Relaxed structures: Sr2MgSb2

In Sr2MgSb2, a fraction x of the Mg atoms was replaced by Zn. Every composition used one cell of 10 atoms with 2 of these sites, and the atoms and the lattice relaxed.

Sr2MgSb2 (Cmc21), relaxed in PBEsol (VASP):
{"group": "Cmc2_1", "cell": {"a": 4.754, "b": 17.714, "c": 7.869}, "sites": [["Mg", "4a", 0, 0.405, 0.8434], ["Sb", "4a", 0, 0.1722, 0.2545], ["Sb", "4a", 0, 0.4356, 0.2118], ["Sr", "4a", 0, 0.0284, 0.0001], ["Sr", "4a", 0, 0.2026, 0.6725]]}

Sr2MgSb2 (Cmc21), relaxed in SOGGA (VASP):
{"group": "Cmc2_1", "cell": {"a": 4.761, "b": 17.687, "c": 7.778}, "sites": [["Mg", "4a", 0, 0.4047, 0.8413], ["Sb", "4a", 0, 0.1722, 0.2517], ["Sb", "4a", 0, 0.435, 0.2132], ["Sr", "4a", 0, 0.0267, 0.9999], ["Sr", "4a", 0, 0.2024, 0.6761]]}

Sr4MgZnSb4 (Cm), relaxed in SOGGA (VASP):
{"group": "Cm", "cell": {"a": 17.468, "b": 4.694, "c": 7.749, "beta": 91.28}, "sites": [["Mg", "2a", 0.0933, 0.5, 0.8406], ["Sb", "2a", 0.0643, 0.5, 0.2143], ["Sb", "2a", 0.1712, 0, 0.7556], ["Sb", "2a", 0.3347, 0.5, 0.2593], ["Sb", "2a", 0.4324, 0, 0.7043], ["Sr", "2a", 0.0226, 0, 0.4946], ["Sr", "2a", 0.2051, 0, 0.1817], ["Sr", "2a", 0.2949, 0.5, 0.6725], ["Sr", "2a", 0.4717, 0.5, 0.9976], ["Zn", "2a", 0.4098, 0, 0.344]]}

Sr2ZnSb2 (Cmc21), relaxed in PBEsol (VASP):
{"group": "Cmc2_1", "cell": {"a": 4.628, "b": 17.278, "c": 7.795}, "sites": [["Sb", "4a", 0, 0.1642, 0.2654], ["Sb", "4a", 0, 0.4331, 0.2054], ["Sr", "4a", 0, 0.0255, 0.9931], ["Sr", "4a", 0, 0.208, 0.676], ["Zn", "4a", 0, 0.4128, 0.8423]]}

Sr2ZnSb2 (Cmc21), relaxed in SOGGA (VASP):
{"group": "Cmc2_1", "cell": {"a": 4.626, "b": 17.229, "c": 7.721}, "sites": [["Sb", "4a", 0, 0.1639, 0.2647], ["Sb", "4a", 0, 0.4328, 0.2051], ["Sr", "4a", 0, 0.0246, 0.9924], ["Sr", "4a", 0, 0.2082, 0.6794], ["Zn", "4a", 0, 0.413, 0.8406]]}
